Relaxed structures: Zr4AlGe7

One point defect at a time was put into Zr4AlGe7: Al vacancy; Al-on-Ge antisite (site 2 of 5); Ge vacancy (site 3 of 5). The perfect cell has 48 atoms. Its lattice was held, and the atoms relaxed.

Zr4AlGe7 (C2), relaxed in r2SCAN:
{"group": "C2", "cell": {"a": 5.374, "b": 5.374, "c": 15.321, "beta": 100.1}, "sites": [["Al", "2a", 0, 0.9999, 0], ["Ge", "2a", 0, 0.5001, 0], ["Ge", "2b", 0, 0.2501, 0.5], ["Ge", "2b", 0, 0.75, 0.5], ["Ge", "4c", 0.1529, 0.5, 0.3058], ["Ge", "4c", 0.1575, 0.7499, 0.815], ["Zr", "4c", 0.1757, 0.2499, 0.8515], ["Zr", "4c", 0.1777, 0.0001, 0.3553]]}

Zr4AlGe7 (started in C2), relaxed in PBEsol (doubtful: it relaxed to a cell whose proportions differ from the given one's by over 8%):
{"group": "I-4m2", "cell": {"a": 3.784, "c": 29.627}, "sites": [["Al", "2a", 0, 0, 0], ["Ge", "2b", 0, 0, 0.5], ["Ge", "2c", 0, 0.5, 0.25], ["Ge", "2d", 0, 0.5, 0.75], ["Ge", "4e", 0, 0, 0.3461], ["Ge", "4f", 0, 0.5, 0.0917], ["Zr", "4e", 0, 0, 0.1772], ["Zr", "4f", 0, 0.5, 0.5748]]}

A neutral Al vacancy in Zr4AlGe7 (C2), 48-atom cell, relaxed in r2SCAN:
47
Lattice="-7.5996 0 0 0 7.5996 0 1.8999 1.8999 -15.084" pbc="T T T"
Ge -3.827 3.773 -15.082
Al -5.7 5.7 -15.066
Zr -3.777 1.899 -12.862
Zr -0.022 1.9 -12.863
Zr -3.803 5.7 -12.834
Zr 0.003 5.699 -12.835
Ge -5.699 3.782 -12.376
Ge -5.699 7.617 -12.379
Ge -1.9 3.801 -12.332
Ge -1.899 7.598 -12.334
Ge -3.806 3.791 -10.513
Ge 0.006 3.791 -10.513
Ge -3.806 7.608 -10.514
Ge 0.006 7.608 -10.516
Zr -5.699 1.899 -9.72
Zr -1.9 1.899 -9.717
Zr -5.7 5.701 -9.735
Zr -1.901 5.701 -9.727
Ge -3.802 1.901 -7.535
Ge 0.003 1.897 -7.542
Ge -5.699 3.8 -7.541
Ge -1.9 3.8 -7.542
Ge -3.798 5.698 -7.542
Ge -0.001 5.702 -7.549
Ge -5.7 7.6 -7.542
Ge -1.9 7.599 -7.543
Zr -3.801 3.801 -5.357
Zr 0.001 3.8 -5.367
Zr 0.001 7.599 -5.364
Zr -3.801 7.6 -5.349
Ge -5.708 1.894 -4.568
Ge -1.891 1.894 -4.571
Ge -5.708 5.706 -4.57
Ge -1.892 5.706 -4.571
Ge -1.901 3.8 -2.752
Ge -5.698 3.799 -2.75
Ge -5.717 7.599 -2.705
Ge -1.883 7.599 -2.708
Zr -3.801 5.703 -2.25
Zr -3.8 1.897 -2.249
Zr 0 1.922 -2.221
Zr 0.001 5.677 -2.222
Ge -1.876 1.876 0
Al -3.8 3.8 0
Ge -5.725 5.725 0
Ge -1.873 5.727 -0.002
Al -3.801 7.6 -0.018

A neutral Al vacancy in Zr4AlGe7 (C2), 48-atom cell, relaxed in PBEsol (doubtful: it relaxed to a cell whose proportions differ from the given one's by over 8%):
47
Lattice="-7.5679 0 0 0 7.5679 0 1.892 1.892 -14.8134" pbc="T T T"
Al -5.676 5.676 -14.801
Zr -3.767 1.891 -12.608
Zr -0.017 1.892 -12.61
Zr -3.788 5.676 -12.586
Zr 0.005 5.675 -12.587
Ge -5.675 3.768 -12.173
Ge -5.676 7.583 -12.177
Ge -1.892 3.786 -12.141
Ge -1.892 7.565 -12.144
Ge -3.789 3.777 -10.295
Ge 0.004 3.777 -10.295
Ge -3.789 7.575 -10.297
Ge 0.004 7.575 -10.299
Zr -5.676 1.891 -9.561
Zr -1.893 1.892 -9.559
Zr -5.676 5.677 -9.575
Zr -1.893 5.676 -9.568
Ge -3.786 1.893 -7.401
Ge 0.002 1.89 -7.407
Ge -5.676 3.784 -7.405
Ge -1.892 3.784 -7.407
Ge -3.783 5.675 -7.407
Ge -0.001 5.678 -7.413
Ge -5.677 7.568 -7.407
Ge -1.892 7.568 -7.408
Zr 0 3.784 -5.254
Zr 0.001 7.568 -5.253
Zr -3.785 3.785 -5.245
Zr -3.785 7.568 -5.238
Ge -5.683 1.888 -4.515
Ge -1.885 1.888 -4.518
Ge -5.683 5.681 -4.517
Ge -1.885 5.681 -4.519
Ge -5.673 3.783 -2.67
Ge -1.894 3.784 -2.672
Ge -5.691 7.568 -2.637
Ge -1.876 7.567 -2.64
Zr -3.783 1.887 -2.227
Zr 0 1.909 -2.204
Zr -3.784 5.68 -2.228
Zr 0.001 5.659 -2.205
Ge -5.722 1.847 0.001
Ge -1.849 1.849 0
Al -3.784 3.784 0
Ge -5.72 5.72 0
Ge -1.847 5.722 -0.001
Al -3.784 7.568 -0.012

A neutral Al-on-Ge antisite (site 2 of 5) in Zr4AlGe7 (C2), 48-atom cell, relaxed in r2SCAN:
48
Lattice="-7.5996 0 0 0 7.5996 0 1.8999 1.8999 -15.084" pbc="T T T"
Al -1.9 5.7 -15.081
Zr -3.8 1.899 -12.845
Zr 0.001 1.899 -12.85
Zr -3.8 5.7 -12.836
Zr 0.001 5.7 -12.841
Ge -5.706 3.798 -12.289
Ge -1.893 3.798 -12.289
Ge -5.706 7.601 -12.285
Ge -1.893 7.601 -12.287
Ge -3.8 3.782 -10.477
Ge -3.8 7.617 -10.475
Ge -0.001 3.824 -10.427
Ge 0 7.575 -10.425
Zr -5.67 5.699 -9.754
Zr -1.93 5.7 -9.754
Zr -5.703 1.9 -9.724
Zr -1.897 1.9 -9.723
Ge -3.8 1.9 -7.542
Ge 0 1.9 -7.539
Ge -5.723 3.823 -7.542
Ge -1.876 3.824 -7.542
Ge -3.8 5.7 -7.546
Al 0 5.7 -7.542
Ge -5.724 7.575 -7.542
Ge -1.875 7.575 -7.542
Zr -3.8 3.803 -5.361
Zr -3.8 7.597 -5.361
Zr 0 3.77 -5.33
Zr 0 7.63 -5.33
Ge -5.724 5.7 -4.658
Ge -1.875 5.7 -4.66
Ge -5.682 1.9 -4.607
Ge -1.917 1.9 -4.609
Ge -5.698 3.806 -2.795
Ge -1.901 3.806 -2.799
Ge -5.698 7.593 -2.795
Ge -1.901 7.593 -2.797
Zr -3.799 1.901 -2.239
Zr 0 1.9 -2.248
Zr -3.799 5.699 -2.234
Zr 0 5.699 -2.243
Al -0.001 0 -0.003
Ge -5.7 1.9 0
Ge -1.9 1.899 0
Al 0.001 3.799 0
Ge -5.699 5.7 0
Ge -1.901 5.701 0
Al -3.799 7.599 0

A neutral Al-on-Ge antisite (site 2 of 5) in Zr4AlGe7 (C2), 48-atom cell, relaxed in PBEsol (doubtful: it relaxed to a cell whose proportions differ from the given one's by over 8%):
48
Lattice="-7.5679 0 0 0 7.5679 0 1.892 1.892 -14.8134" pbc="T T T"
Al -1.892 5.677 -14.811
Zr -3.784 1.891 -12.599
Zr 0.001 1.891 -12.601
Zr -3.784 5.676 -12.591
Zr 0.001 5.676 -12.595
Ge -5.682 3.783 -12.089
Ge -1.886 3.783 -12.09
Ge -5.682 7.569 -12.087
Ge -1.886 7.569 -12.088
Ge -3.784 3.767 -10.26
Ge -3.784 7.585 -10.258
Ge -0.001 3.808 -10.213
Ge 0 7.543 -10.212
Zr -5.681 1.892 -9.564
Zr -1.888 1.892 -9.564
Zr -5.646 5.676 -9.591
Zr -1.923 5.676 -9.592
Ge -3.785 1.893 -7.407
Ge -0.001 1.893 -7.405
Ge -5.697 3.805 -7.407
Ge -1.87 3.806 -7.407
Ge -3.784 5.676 -7.409
Al 0 5.676 -7.407
Ge -5.697 7.546 -7.407
Ge -1.87 7.546 -7.407
Zr -3.784 3.789 -5.25
Zr 0 3.754 -5.222
Zr -3.784 7.564 -5.25
Zr 0 7.598 -5.222
Ge -5.659 1.892 -4.554
Ge -1.909 1.893 -4.555
Ge -5.7 5.677 -4.6
Ge -1.867 5.676 -4.602
Ge -5.675 3.79 -2.724
Ge -1.893 3.79 -2.726
Ge -5.675 7.561 -2.723
Ge -1.893 7.561 -2.725
Zr -3.783 1.892 -2.215
Zr 0 1.892 -2.223
Zr -3.783 5.675 -2.212
Zr 0 5.675 -2.218
Al -0.001 0 -0.002
Ge -5.676 1.892 0
Ge -1.892 1.891 0
Al 0.001 3.783 0
Ge -5.675 5.676 0
Ge -1.893 5.677 0
Al -3.783 7.566 0

A neutral Ge vacancy (site 3 of 5) in Zr4AlGe7 (C2), 48-atom cell, relaxed in r2SCAN:
47
Lattice="-7.5996 0 0 0 7.5996 0 1.8999 1.8999 -15.084" pbc="T T T"
Ge -3.803 3.806 -15.081
Zr -3.801 1.905 -12.835
Zr 0.001 1.905 -12.825
Zr -3.801 5.694 -12.827
Zr 0.001 5.694 -12.831
Ge -1.9 3.799 -12.271
Ge -5.699 7.599 -12.324
Ge -5.7 3.8 -12.22
Ge -1.9 7.599 -12.238
Ge -3.827 7.6 -10.452
Ge 0.026 7.599 -10.454
Ge -3.759 3.799 -10.382
Ge -0.041 3.799 -10.384
Zr -1.9 1.835 -9.728
Zr -5.7 1.91 -9.733
Zr -5.7 5.689 -9.733
Zr -1.901 5.764 -9.729
Ge -5.699 3.799 -7.556
Ge -3.748 1.951 -7.542
Ge -0.055 1.955 -7.542
Ge -3.745 5.645 -7.542
Ge -0.052 5.648 -7.542
Ge -5.699 7.599 -7.542
Ge -1.899 7.599 -7.528
Zr -3.864 3.801 -5.355
Zr 0.065 3.8 -5.356
Zr -3.789 7.6 -5.351
Zr -0.01 7.6 -5.351
Ge -1.899 1.941 -4.701
Ge -1.899 5.659 -4.702
Ge -5.699 1.874 -4.63
Ge -5.7 5.726 -4.632
Ge -1.9 7.6 -2.864
Ge -5.7 3.8 -2.846
Ge -1.9 3.8 -2.813
Ge -5.699 7.599 -2.76
Zr -3.794 1.899 -2.253
Zr -0.005 1.899 -2.259
Zr -3.794 5.701 -2.257
Zr -0.006 5.701 -2.249
Al -3.798 0.002 -0.001
Al -0.002 0.002 0
Ge -1.9 1.9 0
Al -3.797 3.797 0
Al -0.002 3.798 0.001
Ge -5.696 5.696 0
Ge -1.906 5.703 -0.003

A neutral Ge vacancy (site 3 of 5) in Zr4AlGe7 (C2), 48-atom cell, relaxed in PBEsol (doubtful: it relaxed to a cell whose proportions differ from the given one's by over 8%):
47
Lattice="-7.5679 0 0 0 7.5679 0 1.892 1.892 -14.8134" pbc="T T T"
Ge -3.786 3.789 -14.812
Al 1.89 5.674 -14.812
Zr -3.785 1.897 -12.589
Zr 0.001 1.896 -12.58
Zr -3.785 5.67 -12.581
Zr 0.001 5.671 -12.585
Ge -1.892 3.783 -12.078
Ge -5.676 7.567 -12.115
Ge -5.676 3.784 -12.026
Ge -1.893 7.567 -12.038
Ge -3.746 3.783 -10.174
Ge -0.039 3.783 -10.175
Ge -3.811 7.568 -10.231
Ge 0.027 7.568 -10.233
Zr -1.893 1.834 -9.57
Zr -5.676 1.903 -9.571
Zr -5.676 5.664 -9.572
Zr -1.893 5.733 -9.572
Ge -3.721 1.954 -7.407
Ge -0.065 1.957 -7.407
Ge -5.675 3.783 -7.418
Ge -3.72 5.611 -7.407
Ge -0.062 5.613 -7.407
Ge -5.675 7.567 -7.407
Ge -1.891 7.567 -7.396
Zr -3.841 3.785 -5.242
Zr 0.058 3.785 -5.243
Zr -3.772 7.568 -5.241
Zr -0.011 7.568 -5.242
Ge -5.676 1.865 -4.581
Ge -1.891 1.931 -4.639
Ge -1.891 5.638 -4.64
Ge -5.676 5.703 -4.582
Ge -5.676 3.784 -2.776
Ge -1.892 7.568 -2.787
Ge -1.891 3.784 -2.735
Ge -5.675 7.568 -2.698
Zr -3.779 1.891 -2.228
Zr -0.004 1.891 -2.234
Zr -3.778 5.677 -2.232
Zr -0.005 5.677 -2.224
Al -3.782 0.002 -0.002
Al -0.002 0.002 0
Ge -1.892 1.892 0
Al -3.782 3.782 0
Ge -5.673 5.673 0
Ge -1.897 5.678 -0.002
